Relaxed structures: P-6m2 ZrTe(10-11) on P42/mnm MgF2(100)

5 cells of ZrTe(10-11) on 7 of MgF2(100), with [11-2-3] along [01-1]; the film is strained by +2.3% and −1.1% in the plane and +0.1% along its normal. The learned potential PET-MAD placed the film on the substrate, for up to three pairs of terminations. DFT then relaxed up to 6 Å on each side of the interface, with the rest of the substrate held and the rest of the film rigid, and the same atoms of each slab alone.

The interface (112 F, 56 Mg, 25 Te and 25 Zr atoms), relaxed in r2SCAN+rVV10:
218
Lattice="3.0267 4.5863 0 -15.1333 9.1727 0 0 0 44.8" pbc="T T F"
F -0.001 1.638 7.066
F -9.081 6.224 7.066
F -6.054 6.224 7.066
F -3.028 6.224 7.066
F -0.001 6.224 7.066
F -12.108 10.811 7.066
F -9.081 10.811 7.066
Mg -1.514 2.237 8.048
Mg -10.594 6.823 8.048
Mg -7.567 6.823 8.048
Mg -4.541 6.823 8.048
Mg -1.514 6.823 8.048
Mg -13.621 11.409 8.048
Mg -10.594 11.409 8.048
F -3.027 3.308 8.895
F 0 3.308 8.895
F -12.107 7.894 8.895
F -9.08 7.894 8.895
F -6.054 7.894 8.895
F -3.027 7.894 8.895
F -12.107 12.48 8.895
F -1.514 0.953 9.508
F -7.567 5.539 9.508
F -4.541 5.539 9.508
F -1.514 5.539 9.508
F -13.621 10.126 9.508
F -10.594 10.126 9.508
F -7.567 10.126 9.508
Mg -0.001 0.003 10.386
Mg -6.054 4.589 10.386
Mg -3.027 4.589 10.386
Mg -0.001 4.589 10.386
Mg -12.107 9.176 10.386
Mg -9.081 9.176 10.386
Mg -6.054 9.176 10.386
F -4.54 3.659 11.274
F -1.514 3.659 11.274
F 1.513 3.659 11.274
F -10.594 8.246 11.274
F -7.567 8.246 11.274
F -4.54 8.246 11.274
F -10.594 12.832 11.274
F 0 1.375 11.795
F -9.08 5.961 11.795
F -6.053 5.961 11.795
F -3.027 5.961 11.795
F 0 5.961 11.795
F -12.107 10.547 11.795
F -9.08 10.547 11.795
Mg -1.513 2.293 12.696
Mg 1.513 2.293 12.696
Mg -10.593 6.88 12.696
Mg -7.567 6.88 12.696
Mg -4.54 6.88 12.696
Mg -1.513 6.879 12.696
Mg -10.593 11.466 12.696
F -3.027 3.198 13.601
F 0 3.198 13.601
F -12.107 7.784 13.601
F -9.08 7.784 13.601
F -6.053 7.784 13.601
F -3.027 7.784 13.601
F -12.107 12.371 13.601
F -7.567 5.491 14.084
F -4.54 5.491 14.084
F -1.513 5.491 14.084
F 1.513 5.491 14.084
F -13.62 10.078 14.084
F -10.593 10.078 14.084
F -7.567 10.078 14.084
Mg 0 0 14.989
Mg -6.053 4.586 14.989
Mg -3.027 4.586 14.989
Mg 0 4.586 14.989
Mg -12.107 9.173 14.989
Mg -9.08 9.173 14.989
Mg -6.053 9.173 14.989
F -4.54 3.682 15.894
F -1.513 3.681 15.894
F 1.513 3.681 15.894
F -13.62 8.268 15.894
F -10.593 8.268 15.894
F -7.567 8.268 15.894
F -4.54 8.268 15.894
F 0 1.388 16.377
F -9.08 5.975 16.377
F -6.053 5.975 16.377
F -3.027 5.975 16.377
F 0 5.975 16.377
F -12.107 10.561 16.377
F -9.08 10.561 16.377
Mg -1.513 2.293 17.282
Mg 1.513 2.293 17.282
Mg -10.593 6.88 17.282
Mg -7.567 6.88 17.282
Mg -4.54 6.88 17.282
Mg -1.513 6.879 17.282
Mg -10.593 11.466 17.282
F -3.027 3.198 18.187
F 0 3.198 18.187
F -12.107 7.784 18.187
F -9.08 7.784 18.187
F -6.053 7.784 18.187
F -3.027 7.784 18.187
F -12.107 12.371 18.187
F -7.567 5.491 18.671
F -4.54 5.491 18.671
F -1.513 5.491 18.671
F 1.513 5.491 18.671
F -13.62 10.078 18.671
F -10.593 10.078 18.671
F -7.567 10.078 18.671
Mg 0 0 19.575
Mg -6.053 4.586 19.575
Mg -3.027 4.586 19.575
Mg 0 4.586 19.575
Mg -12.107 9.173 19.575
Mg -9.08 9.173 19.575
Mg -6.053 9.173 19.575
F 1.509 3.693 20.448
F -13.604 8.251 20.443
F -4.559 3.644 20.488
F -1.542 3.658 20.456
F -4.54 8.238 20.468
F -10.578 8.265 20.516
F -7.561 8.268 20.5
F -0.057 1.404 20.922
F -3.04 5.918 21.044
F -0.067 5.932 20.996
F -12.096 10.561 20.952
F -9.023 10.55 21
F -6.056 5.943 21.062
F -9.046 5.969 21.055
Mg 1.48 2.355 21.817
Mg -10.563 11.468 21.827
Mg -1.592 2.272 21.859
Mg -4.519 6.878 21.904
Mg -1.541 6.809 21.957
Mg -10.566 6.888 21.963
Mg -7.55 6.954 21.952
F -0.103 3.209 22.669
F -12.052 12.413 22.662
F -3.113 3.23 22.763
F -12.112 7.83 22.788
F -3.022 7.847 22.779
F -5.967 7.875 22.773
F -9.078 7.847 22.898
F -13.721 10.056 23.019
F 1.335 5.494 23.294
F -10.556 10.204 23.318
F -7.505 5.624 23.427
F -1.551 5.434 23.513
F -4.452 5.596 23.478
F -7.51 10.142 23.451
Mg -12.192 9.35 23.976
Mg 2.877 4.621 24.065
Mg -5.985 4.635 24.166
Mg -5.943 9.189 24.248
Mg -0.063 4.266 24.299
Mg -3.052 4.398 24.341
Mg -9.02 9.164 24.431
F 1.575 3.312 24.632
F -1.67 3.156 24.961
F -7.289 8.085 25.014
F -4.681 3.625 25.183
F -4.354 8.401 25.225
F -10.879 8.643 25.155
F -13.72 9.321 25.238
Zr -1.905 2.146 27.067
Zr -3.168 7.755 27.149
Te -1.744 5.245 27.204
Te -9.356 6.399 27.171
Zr -7.456 8.45 27.225
Zr -14.211 10.231 27.233
Te -5.6 6.009 27.325
Zr -10.393 9.194 27.256
Te -9.851 12.019 27.434
Te 1.672 3.892 27.54
Zr -0.342 3.744 29.548
Zr -3.941 4.742 29.472
Zr -7.609 5.542 29.497
Zr -8.166 10.981 29.552
Zr -11.791 11.953 29.6
Te -2.664 2.037 29.94
Te -3.24 7.572 29.988
Te -6.917 8.373 30.022
Te -10.547 9.279 30.052
Te -14.167 10.229 30.051
Zr -1.036 0.797 32.087
Zr -1.642 6.301 32.087
Zr -5.274 7.218 32.087
Zr -8.906 8.135 32.087
Zr -12.538 9.052 32.087
Te -0.352 3.665 32.495
Te -3.984 4.582 32.495
Te -7.616 5.5 32.495
Te -8.221 11.003 32.495
Te -11.853 11.92 32.495
Zr 1.292 2.494 34.674
Zr -2.34 3.412 34.674
Zr -5.972 4.329 34.674
Zr -6.577 9.833 34.674
Zr -10.209 10.75 34.674
Te -1.058 0.76 34.975
Te -1.663 6.264 34.975
Te -5.295 7.181 34.975
Te -8.927 8.098 34.975
Te -12.559 9.016 34.975
Zr -0.085 4.826 36.905
Zr -3.717 5.743 36.905
Zr -7.349 6.66 36.905
Zr -10.981 7.577 36.905
Zr -11.586 13.081 36.905
Te 1.233 2.332 37.645
Te -2.399 3.249 37.645
Te -6.031 4.166 37.645
Te -6.636 9.67 37.645
Te -10.268 10.587 37.645

The strained slab of P-6m2 ZrTe(10-11) alone (25 Te and 25 Zr atoms), relaxed in r2SCAN+rVV10:
50
Lattice="3.0267 4.5863 0 -15.1333 9.1727 0 0 0 24" pbc="T T F"
Te 1.604 4.434 6.753
Te -2.028 5.352 6.755
Te -5.66 6.268 6.753
Te -9.292 7.186 6.755
Te -12.924 8.103 6.754
Zr 0.939 1.608 6.955
Zr -2.692 2.526 6.955
Zr -3.301 8.03 6.955
Zr -6.928 8.946 6.955
Zr -10.564 9.864 6.955
Zr -0.453 3.882 8.996
Zr -4.085 4.8 8.997
Zr -7.717 5.716 8.996
Zr -8.323 11.221 8.997
Zr -11.954 12.138 8.996
Te -2.808 2.136 9.664
Te -3.413 7.639 9.664
Te -7.045 8.556 9.664
Te -10.677 9.474 9.664
Te -14.309 10.39 9.664
Zr -1.177 0.924 11.68
Zr -1.782 6.428 11.68
Zr -5.414 7.345 11.68
Zr -9.046 8.263 11.68
Zr -12.678 9.18 11.68
Te -0.493 3.792 12.089
Te -4.125 4.71 12.089
Te -7.757 5.627 12.089
Te -8.362 11.131 12.089
Te -11.994 12.048 12.089
Zr 1.151 2.622 14.268
Zr -2.481 3.539 14.268
Zr -6.113 4.456 14.268
Zr -6.718 9.96 14.268
Zr -10.35 10.877 14.268
Te -1.199 0.888 14.569
Te -1.804 6.391 14.569
Te -5.436 7.309 14.569
Te -9.068 8.226 14.569
Te -12.7 9.143 14.569
Zr -0.226 4.953 16.499
Zr -3.858 5.87 16.499
Zr -7.49 6.788 16.499
Zr -11.122 7.705 16.499
Zr -11.727 13.208 16.499
Te 1.093 2.459 17.239
Te -2.539 3.376 17.239
Te -6.171 4.294 17.239
Te -6.777 9.797 17.239
Te -10.409 10.714 17.239
